Relaxed structures from a DFT study of interstitial H near the interface of HfO2/SiO2 on Si0.75Ge0.25(001) strained to Si

They can include metastable forms and reference structures, such as a clean host or a free molecule. Learned potentials proposed many of the starting structures, and made any amorphous part.

A periodic cell (Ge22H5Hf33O130Si100, charge +1), relaxed in r2SCAN:
290
Lattice="10.8885 0 0 0 10.8885 0 1.0626 -0.3853 38.1647" pbc="T T T"
O 2.878 2.743 0.046
O 8.332 8.138 0.125
Si 9.504 9.266 0.207
Si 1.608 1.727 0.332
Si 2.047 7.046 0.275
Si 4.108 9.396 0.286
Si 4.026 3.833 0.409
Si 7.228 6.982 0.403
Si 7.55 1.792 0.49
Si 9.172 3.575 0.489
Ge 2.848 0.046 1.545
Si 0.271 8.114 1.48
Si 8.543 0.041 1.649
Si 5.735 2.747 1.642
Ge 5.616 8.182 1.637
Ge 8.326 5.39 1.733
Si 3.05 5.523 1.714
Ge 0.091 2.75 1.768
Si 4.298 1.369 2.953
Ge 1.549 4.192 3.042
Si 9.832 6.787 2.963
Si 1.54 9.504 2.966
Ge 7.042 9.613 2.982
Si 4.369 6.823 3.136
Si 9.79 1.29 3.183
Si 6.947 4.105 3.152
Si 5.635 0.042 4.384
Ge 2.952 2.732 4.382
Si 8.369 2.71 4.437
Si 2.929 8.204 4.385
Ge 8.427 8.159 4.354
Si 0.205 5.514 4.458
Si 5.671 5.472 4.531
Si 0.279 10.831 4.469
Si 1.603 1.356 5.813
Si 6.995 1.369 5.764
Si 4.278 4.106 5.802
Si 9.746 4.094 5.797
Si 7.065 6.832 5.833
Si 1.585 6.854 5.769
Si 9.761 9.518 5.783
Si 4.302 9.553 5.781
Ge 8.374 0.001 7.144
Si 2.982 0.041 7.18
Si 0.225 2.727 7.167
Ge 5.631 2.717 7.157
Ge 2.922 5.481 7.174
Si 8.423 5.472 7.186
Ge 11.086 8.148 7.182
Si 5.676 8.196 7.172
Si 9.751 1.369 8.536
Si 4.308 1.372 8.597
Si 1.558 4.102 8.556
Ge 7.013 4.121 8.555
Si 4.333 6.821 8.554
Si 9.739 6.799 8.61
Si 7.025 9.536 8.569
Ge 1.585 9.566 8.555
Si 5.705 0.028 9.941
Si 11.05 0.001 9.921
Si 2.962 2.793 9.91
Ge 8.372 2.699 9.959
Si 11.109 5.444 9.957
Si 5.645 5.469 9.955
Ge 2.977 8.174 9.965
Si 8.375 8.183 9.952
Si 1.566 1.396 11.142
Si 9.714 4.113 11.294
Si 1.574 6.803 11.334
Si 6.998 6.83 11.298
Si 4.387 9.562 11.296
Si 7.013 1.342 11.405
Si 4.321 4.113 11.367
Si 9.708 9.543 11.362
Ge 2.971 0.105 12.517
Ge 11.067 2.657 12.554
Si 2.987 5.531 12.712
Ge 8.345 5.474 12.703
Si 11.107 8.177 12.689
Si 8.346 -0.026 12.807
Si 5.672 2.729 12.77
Ge 5.693 8.19 12.757
Ge 1.571 4.07 13.893
Si 1.656 9.593 13.881
Si 4.298 1.329 14.087
Si 9.777 1.317 14.073
Si 9.754 6.847 14.088
Si 6.993 4.101 14.168
Si 4.245 6.91 14.192
Ge 7.042 9.522 14.359
Si 2.647 2.499 15.238
Si 10.928 5.21 15.244
Si 0.552 0.171 15.305
Si 8.719 2.966 15.329
Si 3.264 8.765 15.363
Si 5.061 10.414 15.413
Si 5.845 5.755 15.453
Si 8.259 7.831 15.633
O 1.577 1.369 15.747
O 9.827 4.098 15.807
O 7.07 6.746 15.89
H 0.811 5.819 16.347
O 3.07 3.305 16.581
O 8.177 2.19 16.661
O 11.189 10.235 16.706
H 5.302 -0.042 16.82
O 2.474 8.639 16.828
O 5.113 5.408 16.869
O 8.902 8.076 17.127
Si 1.274 9.353 17.683
O 6.473 3.549 18.043
Si 2.593 3.378 18.125
Si 7.857 2.713 18.16
O 1.067 3.97 18.233
O 10.03 5.903 18.156
Si 5.312 4.65 18.274
Si 9.787 7.492 18.365
O 11.22 8.242 18.386
O 2.683 1.898 18.742
O 9.224 3.462 18.657
O 3.826 4.218 18.796
Si 10.501 4.484 18.805
O 1.96 10.259 18.835
O 7.445 1.496 19.116
O 5.947 5.576 19.443
Si 2.059 0.753 19.677
O 9.002 7.731 19.793
O 11.445 1.273 20.039
O 6.658 10.069 20.134
Si 7.523 0.545 20.405
O 10.725 4.733 20.377
O 9.118 0.253 20.6
O 2.918 0.567 21.029
Si 6.377 5.185 20.957
Si 10.383 1.03 21.206
O 7.822 4.532 21.237
Si 9.188 7.988 21.386
Hf 5.988 8.795 21.459
O 5.274 4.151 21.585
O 6.368 6.656 21.666
O 7.062 1.214 21.795
O 3.241 5.754 21.818
O 10.352 8.956 21.751
Hf 9.708 4.462 21.978
O 10.022 2.414 22.053
O 4.138 8.228 22.051
O 9.317 6.578 22.242
O 7.842 8.564 22.208
O 2.836 3.139 22.315
Si 3.878 4.36 22.339
O 1.537 7.694 22.308
O 11.044 0.282 22.489
Si 3 7.18 22.526
O 5.386 10.27 22.727
Hf 3.131 1.031 22.934
O 11.281 4.816 23.299
Hf 0.684 9.233 23.28
O 2.576 9.954 23.446
Hf 7.568 6.629 23.482
Hf 6.565 0.846 23.679
O 4.886 1.951 23.731
O 1.58 1.815 23.892
O 3.83 4.59 24.001
O 6.456 5.001 23.973
Hf 10.423 1.539 24.102
O 8.847 4.86 24.107
O 8.396 1.977 24.158
O 3.331 7.197 24.203
O 5.867 7.607 24.198
Hf 1.834 3.829 24.319
Hf 4.428 9.185 24.272
O 11.45 7.829 24.818
Hf 10.419 6.032 24.879
O 8.718 7.45 24.936
O 10.627 10.605 24.89
O 6.205 10.143 25.042
Hf 5.023 5.919 25.132
O 3.699 0.338 25.218
Hf 7.493 3.602 25.159
O 10.983 3.075 25.407
O 1.365 5.478 25.621
O 6.564 1.667 25.695
Hf 4.525 2.2 25.861
O 2.7 3.014 26.054
O 5.577 4.01 26.088
Hf 2.139 7.316 26.162
O 3.698 8.77 26.181
O 6.687 6.273 26.474
O 3.746 6.021 26.664
O 8.594 9.768 26.67
O 9.778 5.996 26.759
Hf 6.812 -0.246 26.897
Hf 8.287 7.583 26.924
Hf 10.511 10.422 26.94
O 1.441 0.779 27.015
O 1.264 9.121 27.026
Hf 3.007 10.475 27.049
O 7.984 3.753 27.056
O 9.912 1.455 27.184
Hf 0.92 2.719 27.292
O 4.67 0.901 27.509
O 6.488 8.812 27.702
Hf 6.492 4.915 28.031
O 1.918 6.896 28.227
O 9.96 7.943 28.176
O 7.25 1.132 28.338
O 10.374 3.912 28.358
Hf 8.861 2.495 28.519
O 2.218 3.785 28.478
O 4.881 3.67 28.604
Hf 3.362 5.468 28.636
O 8.01 6.167 28.698
Hf 9.943 5.858 28.892
O 5.209 6.385 28.999
O 2.747 9.71 29.02
O 10.595 10.336 29.037
Hf 0.812 8.515 29.132
Hf 5.576 1.881 29.33
O 0.897 1.858 29.524
O 7.275 3.468 29.545
Hf 5.772 8.317 29.527
O 5.394 10.469 29.796
O 3.716 1.498 30.061
Hf 2.337 2.956 30.345
O 11.048 6.94 30.281
O 9.244 1.878 30.429
O 2.898 5.11 30.535
O 7.388 8.21 30.518
Hf 10.865 0.491 30.75
Hf 3.597 10.351 30.654
O 9.517 4.665 30.894
O 4.402 8.456 31.03
O 0.89 9.368 31.053
O 5.825 2.511 31.378
Hf 7.906 3.253 31.52
O 1.93 0.854 31.768
O 1.037 3.691 31.798
Si 10.557 4.5 32.107
Si 7.706 8.436 32.083
O 3.472 3.376 32.229
O 7.079 4.939 32.228
Hf 11.154 7.865 32.29
O 2.39 7.207 32.403
O 9.166 7.892 32.388
O 7.434 9.983 32.445
O 9.849 0.134 32.478
Si 4.806 2.597 32.64
Hf 2.481 5.184 32.581
O 7.761 1.746 32.792
O 11.219 5.806 32.783
O 3.223 9.835 32.839
O 6.503 7.612 32.906
Si 8.356 0.283 33.077
Si 2.739 0.462 33.139
O 4.248 1.128 33.08
O 4.742 5.946 33.103
Hf 4.065 7.946 33.074
O 9.749 3.58 33.214
Si 6.389 5.961 33.233
O 5.412 3.315 33.992
O 11.267 8.659 34.115
O 1.92 0.741 34.472
O 2.462 5.189 34.565
O 8.114 0.106 34.702
O 7.202 5.856 34.654
Si 9.966 3.432 34.864
O 3.445 7.62 34.958
O 11.48 2.854 35.212
O 8.77 2.522 35.429
O 9.652 4.908 35.423
O 9.316 7.45 35.422
O 3.426 2.56 35.484
Si 5.025 2.813 35.484
Si 10.82 8.105 35.55
Si 1.906 1.922 35.583
Si 8.509 6.061 35.613
Si 2.494 6.446 35.571
Si 7.777 1.28 35.748
O 6.176 1.743 35.861
O 1.01 6.96 35.982
O 5.203 3.998 36.748
H 4.52 4.725 36.691
O 10.852 9.203 36.78
O 3.052 5.817 37.004
O 1.86 1.246 37.053
O 7.875 5.975 37.111
O 8.137 0.757 37.221
H 5.818 9.581 37.24
H 10.729 3.624 37.334
O 4.06 7.903 37.977

A periodic cell (Ge22H5Hf33O130Si100, charge -1), relaxed in r2SCAN:
290
Lattice="10.8885 0 0 0 10.8885 0 1.0626 -0.3853 38.1647" pbc="T T T"
O 8.345 8.134 0.137
Si 9.517 9.263 0.238
Si 1.794 1.921 0.282
Si 4.095 9.377 0.323
Si 2.051 6.996 0.369
Si 7.228 6.975 0.385
Si 9.161 3.564 0.53
Si 4.285 4.009 0.479
Si 7.479 1.83 0.578
Ge 2.887 0.124 1.534
Si 0.282 8.124 1.542
Si 8.537 0.053 1.655
Ge 0.156 2.779 1.74
Ge 5.621 8.165 1.658
Si 5.703 2.757 1.841
Ge 8.312 5.393 1.756
Si 3.086 5.477 1.822
Si 9.816 6.794 3
Si 1.56 9.567 2.969
Ge 7.043 9.611 3
Si 4.322 1.339 3.056
Ge 1.531 4.23 3.106
Si 9.828 1.317 3.159
Si 6.979 4.113 3.238
Si 4.354 6.846 3.188
Si 5.635 0 4.448
Ge 2.938 2.738 4.414
Ge 8.418 8.165 4.387
Si 2.939 8.255 4.412
Si 0.286 -0.027 4.485
Si 8.422 2.728 4.471
Si 0.173 5.517 4.514
Si 5.676 5.499 4.575
Si 7.016 1.372 5.77
Si 4.278 4.114 5.821
Si 1.584 6.876 5.776
Si 9.768 9.534 5.795
Si 1.604 1.371 5.855
Si 9.751 4.102 5.87
Si 7.064 6.845 5.885
Si 4.307 9.546 5.855
Ge 8.383 0.011 7.167
Si 2.983 0.055 7.222
Si 0.237 2.736 7.221
Ge 5.641 2.722 7.165
Ge 2.923 5.497 7.188
Si 8.415 5.479 7.236
Ge 0.202 8.162 7.2
Si 5.676 8.19 7.235
Si 4.318 1.388 8.621
Si 9.753 1.374 8.57
Si 1.571 4.119 8.588
Ge 7.001 4.125 8.587
Si 4.33 6.815 8.595
Si 9.745 6.814 8.635
Si 7.033 9.549 8.6
Ge 1.583 9.574 8.585
Si 2.974 2.807 9.939
Si 5.709 0.04 9.966
Si 11.05 0.006 9.954
Ge 8.368 2.704 9.985
Si 5.637 5.465 9.995
Si 11.113 5.457 9.983
Ge 2.974 8.179 9.993
Si 8.38 8.194 9.979
Si 1.572 1.405 11.162
Si 9.714 4.12 11.311
Si 6.999 6.837 11.318
Si 4.387 9.57 11.315
Si 7.013 1.349 11.435
Si 4.321 4.115 11.41
Si 1.574 6.811 11.365
Si 9.708 9.549 11.395
Ge 2.974 0.113 12.539
Ge 11.068 2.665 12.57
Si 2.983 5.535 12.742
Ge 8.346 5.48 12.72
Si 11.107 8.182 12.719
Si 8.345 -0.02 12.835
Si 5.672 2.731 12.804
Ge 5.692 8.198 12.775
Ge 1.567 4.074 13.919
Si 1.659 9.6 13.903
Si 4.298 1.33 14.117
Si 9.78 1.325 14.092
Si 9.751 6.849 14.112
Si 6.997 4.109 14.189
Si 4.245 6.917 14.21
Ge 7.037 9.528 14.381
Si 0.552 0.176 15.324
Si 2.643 2.498 15.257
Si 8.721 2.974 15.344
Si 10.925 5.213 15.268
Si 3.264 8.766 15.382
Si 5.058 10.415 15.443
Si 5.843 5.761 15.467
Si 8.249 7.834 15.645
O 1.575 1.371 15.785
O 9.826 4.1 15.844
O 7.063 6.75 15.929
H 0.807 5.824 16.372
O 3.069 3.306 16.601
O 8.17 2.191 16.674
O 11.181 10.232 16.724
O 2.468 8.628 16.848
H 5.295 -0.046 16.853
O 5.101 5.403 16.879
O 8.898 8.085 17.14
Si 1.267 9.346 17.693
Si 2.585 3.377 18.139
O 6.46 3.544 18.062
Si 7.845 2.71 18.169
O 1.056 3.964 18.247
O 10.015 5.9 18.169
Si 5.299 4.649 18.282
Si 9.777 7.491 18.372
O 11.213 8.236 18.403
O 9.211 3.457 18.674
O 2.677 1.897 18.758
O 3.815 4.22 18.814
Si 10.489 4.481 18.815
O 1.954 10.254 18.844
O 7.431 1.485 19.114
O 5.938 5.581 19.445
Si 2.051 0.747 19.684
O 8.982 7.731 19.794
O 11.436 1.266 20.042
O 6.649 10.053 20.13
Si 7.513 0.529 20.399
O 10.717 4.734 20.385
O 9.109 0.246 20.59
O 2.911 0.552 21.032
Si 6.371 5.181 20.957
Si 10.371 1.023 21.207
O 7.812 4.516 21.224
Si 9.172 7.984 21.386
Hf 5.974 8.784 21.462
O 5.263 4.147 21.575
O 6.37 6.653 21.661
O 10.342 8.946 21.743
O 7.051 1.198 21.787
O 3.225 5.742 21.802
O 10.013 2.408 22.049
Hf 9.695 4.454 21.983
O 4.119 8.212 22.006
O 9.297 6.571 22.231
O 7.833 8.567 22.213
O 2.828 3.126 22.303
Si 3.864 4.35 22.327
O 1.52 7.676 22.299
O 11.024 0.269 22.486
Si 2.987 7.17 22.509
O 5.361 10.263 22.718
Hf 3.121 1.013 22.939
O 11.274 4.813 23.288
Hf 0.668 9.218 23.279
O 2.56 9.931 23.429
Hf 7.562 6.632 23.488
Hf 6.556 0.83 23.673
O 4.878 1.943 23.71
O 1.566 1.802 23.876
O 6.448 5 23.944
O 3.817 4.585 23.984
Hf 10.412 1.52 24.112
O 8.388 1.958 24.139
O 8.84 4.853 24.094
O 3.327 7.196 24.184
O 5.854 7.609 24.177
Hf 1.822 3.818 24.309
Hf 4.408 9.183 24.273
O 11.447 7.813 24.814
Hf 10.412 6.019 24.884
O 8.723 7.445 24.93
O 10.621 10.578 24.875
O 6.202 10.127 25.026
Hf 7.474 3.59 25.136
Hf 5.016 5.909 25.116
O 3.689 0.316 25.185
O 10.976 3.071 25.389
O 1.365 5.466 25.611
O 6.553 1.656 25.669
Hf 4.513 2.184 25.831
O 2.693 2.995 26.03
O 5.564 3.994 26.044
Hf 2.139 7.3 26.166
O 3.696 8.762 26.179
O 6.689 6.258 26.439
O 3.748 6.013 26.648
O 8.588 9.753 26.651
O 9.776 5.984 26.756
Hf 8.286 7.573 26.927
Hf 10.504 10.406 26.937
Hf 6.801 10.61 26.887
O 1.437 0.763 26.98
O 7.982 3.752 27.014
O 1.262 9.107 27.018
O 9.902 1.443 27.138
Hf 2.99 10.453 27.066
Hf 0.912 2.704 27.288
O 4.671 0.868 27.456
O 6.493 8.785 27.693
Hf 6.494 4.912 28.015
O 1.939 6.9 28.219
O 9.952 7.93 28.168
O 7.253 1.121 28.288
O 10.363 3.904 28.328
O 2.206 3.787 28.441
Hf 8.858 2.484 28.496
O 4.875 3.673 28.549
Hf 3.368 5.458 28.644
O 7.994 6.184 28.683
Hf 9.928 5.838 28.906
O 5.217 6.378 28.99
O 2.726 9.73 29.037
O 10.581 10.322 29.007
Hf 11.687 8.496 29.138
Hf 5.557 1.863 29.243
O 0.857 1.852 29.466
O 7.292 3.488 29.484
Hf 5.788 8.31 29.544
O 5.401 10.461 29.741
O 3.682 1.49 29.962
Hf 2.3 2.944 30.309
O 11.052 6.902 30.254
O 9.226 1.862 30.389
O 2.885 5.086 30.516
O 7.408 8.257 30.529
Hf 10.837 0.47 30.738
Hf 3.634 10.362 30.669
O 9.523 4.645 30.869
O 4.422 8.474 31.031
O 11.695 9.332 31.04
O 5.845 2.402 31.216
Hf 7.888 3.236 31.498
O 1.862 0.812 31.71
O 1.03 3.661 31.785
O 3.464 3.293 32.13
Si 10.557 4.483 32.096
O 7.04 4.931 32.136
Si 7.705 8.416 32.113
Hf 11.156 7.842 32.326
O 2.399 7.153 32.393
O 9.162 7.839 32.385
O 9.84 0.13 32.463
Si 4.788 2.45 32.45
O 7.449 9.949 32.533
Hf 2.517 5.131 32.616
O 7.768 1.723 32.737
O 4.211 0.949 32.759
O 11.229 5.786 32.762
O 3.087 9.744 32.825
O 6.466 7.584 32.868
Si 8.365 0.284 33.118
Si 2.667 0.395 33.084
O 4.731 5.901 33.077
Hf 4.048 7.906 33.111
O 9.742 3.584 33.204
Si 6.39 5.922 33.207
O 5.513 3.123 33.689
O 11.25 8.726 34.094
O 1.95 0.779 34.436
O 7.34 5.875 34.528
O 2.44 5.191 34.569
O 8.155 0.178 34.74
Si 10.022 3.462 34.865
O 3.468 7.569 34.976
O 11.551 2.901 35.158
O 3.525 2.588 35.269
Si 5.124 2.987 35.268
O 8.839 2.556 35.442
O 9.73 4.954 35.393
O 9.329 7.504 35.394
Si 2.023 2.008 35.52
Si 10.828 8.153 35.544
Si 8.565 6.088 35.577
Si 2.495 6.414 35.634
Si 7.771 1.373 35.774
O 6.199 1.844 35.753
O 5.36 4.456 35.835
O 11.886 6.987 35.893
H 5.606 4.485 36.825
O 10.875 9.212 36.803
O 2.017 1.386 37.01
O 2.877 5.841 37.107
O 7.918 6.011 37.062
O 8.064 0.87 37.269
H 5.799 9.523 37.253
H 10.662 3.609 37.351
O 4.044 7.874 38.052
O 4.096 2.543 38.157

A periodic cell (Ge22H5Hf33O130Si100, net moment 1 μB), relaxed in r2SCAN:
290
Lattice="10.8885 0 0 0 10.8885 0 1.0626 -0.3853 38.1647" pbc="T T T"
O 8.322 8.104 0.116
Si 9.485 9.245 0.22
Si 1.753 1.874 0.298
Si 2.011 7.027 0.339
Si 4.09 9.372 0.31
Si 7.209 6.954 0.401
Si 7.505 1.805 0.547
Si 9.162 3.56 0.519
Si 4.173 3.923 0.606
Ge 2.876 0.099 1.538
Si 0.257 8.131 1.534
Si 8.53 0.033 1.654
Ge 0.139 2.768 1.75
Ge 5.608 8.163 1.657
Si 5.732 2.713 1.821
Ge 8.311 5.379 1.758
Si 3.032 5.524 1.809
Si 4.308 1.326 3.048
Si 9.81 6.787 2.997
Si 1.544 9.553 2.972
Ge 7.035 9.601 3.002
Ge 1.524 4.212 3.104
Si 9.814 1.299 3.163
Si 6.97 4.106 3.232
Si 4.354 6.839 3.187
Si 5.63 -0.006 4.448
Ge 2.938 2.73 4.416
Si 2.924 8.238 4.412
Ge 8.412 8.155 4.388
Si 0.278 -0.038 4.489
Si 8.406 2.709 4.469
Si 0.171 5.514 4.51
Si 5.666 5.484 4.575
Si 7.006 1.361 5.779
Si 4.272 4.105 5.828
Si 1.576 6.866 5.784
Si 4.296 9.536 5.848
Si 9.76 9.523 5.799
Si 1.596 1.362 5.853
Si 9.742 4.091 5.858
Si 7.056 6.835 5.881
Si 2.975 0.044 7.22
Ge 8.376 0 7.171
Si 0.228 2.728 7.215
Ge 5.634 2.712 7.172
Ge 2.915 5.487 7.193
Si 8.41 5.469 7.23
Si 5.668 8.183 7.229
Ge 11.082 8.153 7.204
Si 4.31 1.376 8.623
Si 9.746 1.366 8.57
Si 1.561 4.109 8.589
Ge 6.999 4.116 8.588
Si 4.323 6.809 8.594
Si 9.737 6.802 8.636
Si 7.024 9.538 8.601
Ge 1.577 9.566 8.586
Si 2.965 2.797 9.938
Si 5.702 0.029 9.968
Si 11.044 -0.002 9.954
Ge 8.364 2.695 9.987
Si 11.106 5.448 9.984
Si 5.634 5.458 9.993
Ge 2.968 8.171 9.995
Si 8.372 8.183 9.98
Si 1.565 1.396 11.165
Si 9.709 4.111 11.315
Si 6.993 6.828 11.321
Si 4.382 9.561 11.318
Si 7.008 1.34 11.435
Si 4.315 4.107 11.405
Si 1.568 6.802 11.365
Si 9.702 9.54 11.393
Ge 2.968 0.104 12.54
Ge 11.063 2.656 12.574
Si 2.978 5.527 12.741
Ge 8.341 5.472 12.723
Si 11.101 8.174 12.718
Si 8.34 -0.029 12.835
Si 5.667 2.723 12.803
Ge 5.687 8.188 12.778
Ge 1.563 4.066 13.919
Si 1.653 9.591 13.904
Si 4.293 1.322 14.116
Si 9.774 1.315 14.094
Si 9.747 6.842 14.113
Si 6.991 4.099 14.189
Si 4.24 6.907 14.212
Ge 7.033 9.519 14.383
Si 0.547 0.167 15.326
Si 2.639 2.491 15.259
Si 8.716 2.965 15.346
Si 10.922 5.205 15.269
Si 3.259 8.758 15.383
Si 5.054 10.407 15.442
Si 5.839 5.751 15.471
Si 8.248 7.826 15.65
O 1.571 1.364 15.779
O 9.821 4.093 15.838
O 7.06 6.742 15.922
H 0.806 5.816 16.371
O 3.066 3.3 16.601
O 8.165 2.185 16.675
O 11.179 10.225 16.725
O 2.464 8.622 16.847
H 5.293 -0.053 16.851
O 5.102 5.394 16.883
O 8.895 8.074 17.144
Si 1.264 9.34 17.697
Si 2.584 3.37 18.141
O 6.458 3.534 18.068
Si 7.845 2.702 18.173
O 1.055 3.958 18.247
O 10.016 5.893 18.17
Si 5.299 4.64 18.288
Si 9.776 7.482 18.377
O 11.211 8.23 18.405
O 9.211 3.45 18.674
O 2.677 1.889 18.757
O 3.813 4.213 18.816
Si 10.489 4.473 18.817
O 1.954 10.247 18.846
O 7.436 1.476 19.119
O 5.937 5.572 19.452
Si 2.052 0.741 19.686
O 8.985 7.72 19.802
O 11.437 1.26 20.045
O 6.652 10.047 20.136
Si 7.516 0.523 20.406
O 10.717 4.725 20.388
O 9.111 0.237 20.6
O 2.912 0.548 21.035
Si 6.371 5.173 20.963
Si 10.374 1.015 21.211
O 7.814 4.513 21.234
Si 9.175 7.975 21.394
Hf 5.978 8.777 21.465
O 5.266 4.138 21.585
O 6.367 6.643 21.67
O 7.054 1.193 21.794
O 3.23 5.736 21.814
O 10.344 8.939 21.752
Hf 9.697 4.446 21.986
O 4.126 8.208 22.034
O 10.014 2.399 22.055
O 9.303 6.563 22.243
O 7.834 8.556 22.219
O 2.829 3.12 22.313
Si 3.868 4.343 22.337
O 1.525 7.673 22.307
O 11.032 0.264 22.491
Si 2.99 7.162 22.522
O 5.37 10.254 22.726
Hf 3.123 1.009 22.941
O 11.274 4.803 23.297
Hf 0.674 9.214 23.283
O 2.565 9.93 23.441
Hf 7.562 6.62 23.492
Hf 6.559 0.825 23.679
O 4.88 1.934 23.723
O 1.57 1.796 23.887
O 3.821 4.575 23.997
O 6.449 4.988 23.963
Hf 10.415 1.517 24.111
O 8.841 4.844 24.105
O 8.389 1.954 24.151
O 3.326 7.184 24.198
O 5.857 7.596 24.193
Hf 1.825 3.811 24.316
Hf 4.415 9.171 24.276
O 11.446 7.809 24.82
Hf 10.413 6.013 24.886
O 8.718 7.435 24.939
O 10.622 10.578 24.884
O 6.202 10.121 25.037
Hf 7.48 3.583 25.15
Hf 5.017 5.901 25.129
O 3.692 0.312 25.204
O 10.977 3.061 25.4
O 1.363 5.459 25.619
O 6.556 1.649 25.684
Hf 4.517 2.18 25.846
O 2.695 2.991 26.043
O 5.568 3.989 26.07
Hf 2.138 7.295 26.166
O 3.696 8.753 26.183
O 6.684 6.255 26.462
O 3.745 6.004 26.66
O 8.59 9.747 26.663
O 9.775 5.977 26.762
Hf 8.283 7.566 26.932
Hf 10.507 10.4 26.939
Hf 6.806 10.611 26.895
O 1.439 0.758 27
O 7.981 3.742 27.035
O 1.264 9.102 27.025
Hf 2.998 10.45 27.061
O 9.906 1.435 27.159
Hf 0.916 2.699 27.291
O 4.669 0.872 27.483
O 6.49 8.788 27.709
Hf 6.492 4.903 28.029
O 1.927 6.886 28.225
O 9.955 7.924 28.174
O 7.251 1.113 28.313
O 10.367 3.895 28.342
Hf 8.858 2.478 28.505
O 2.211 3.776 28.458
O 4.876 3.664 28.583
Hf 3.363 5.452 28.646
O 8.001 6.165 28.695
Hf 9.935 5.835 28.901
O 5.209 6.373 29.002
O 2.742 9.705 29.035
O 10.589 10.316 29.021
Hf 11.694 8.491 29.135
Hf 5.563 1.856 29.28
O 0.874 1.845 29.492
O 7.287 3.47 29.512
Hf 5.77 8.306 29.547
O 5.393 10.456 29.775
O 3.693 1.482 30.008
Hf 2.316 2.941 30.325
O 11.048 6.908 30.267
O 9.233 1.858 30.407
O 2.878 5.092 30.529
O 7.384 8.217 30.538
Hf 10.854 0.467 30.74
Hf 3.611 10.346 30.672
O 9.525 4.636 30.881
O 11.739 9.334 31.044
O 4.415 8.461 31.057
O 5.844 2.431 31.277
Hf 7.901 3.223 31.506
O 1.892 0.816 31.736
O 1.036 3.655 31.801
Si 10.56 4.475 32.102
Si 7.705 8.401 32.111
O 3.474 3.319 32.165
O 7.071 4.927 32.181
Hf 11.152 7.838 32.304
O 2.386 7.166 32.411
O 9.162 7.827 32.379
O 9.848 0.116 32.46
Si 4.801 2.497 32.52
O 7.449 9.94 32.513
Hf 2.501 5.138 32.61
O 7.768 1.713 32.764
O 11.224 5.781 32.77
O 4.23 1.011 32.887
O 6.496 7.572 32.917
O 3.129 9.771 32.855
Si 8.371 0.266 33.102
Si 2.695 0.419 33.114
O 4.726 5.908 33.093
Hf 4.034 7.916 33.12
O 9.747 3.568 33.212
Si 6.376 5.917 33.214
O 5.489 3.203 33.788
O 11.206 8.715 34.089
O 1.936 0.78 34.455
O 2.433 5.173 34.575
O 7.208 5.796 34.634
O 8.179 0.132 34.73
Si 9.999 3.443 34.867
O 3.428 7.567 34.986
O 11.525 2.891 35.194
Si 5.1 2.911 35.343
O 8.81 2.539 35.445
O 3.503 2.582 35.354
O 9.679 4.934 35.395
O 9.264 7.483 35.39
Si 1.99 1.991 35.547
Si 10.776 8.133 35.524
Si 8.521 6.064 35.591
Si 2.445 6.41 35.618
Si 7.78 1.317 35.757
O 6.196 1.767 35.751
O 11.825 6.956 35.873
O 5.269 4.257 36.223
H 6.091 4.761 36.19
O 10.83 9.191 36.787
O 1.98 1.351 37.032
O 2.826 5.85 37.101
O 7.869 5.959 37.084
H 5.801 9.525 37.248
O 8.079 0.824 37.255
H 10.668 3.618 37.347
O 4.038 7.875 38.026
O 4.07 2.508 38.158
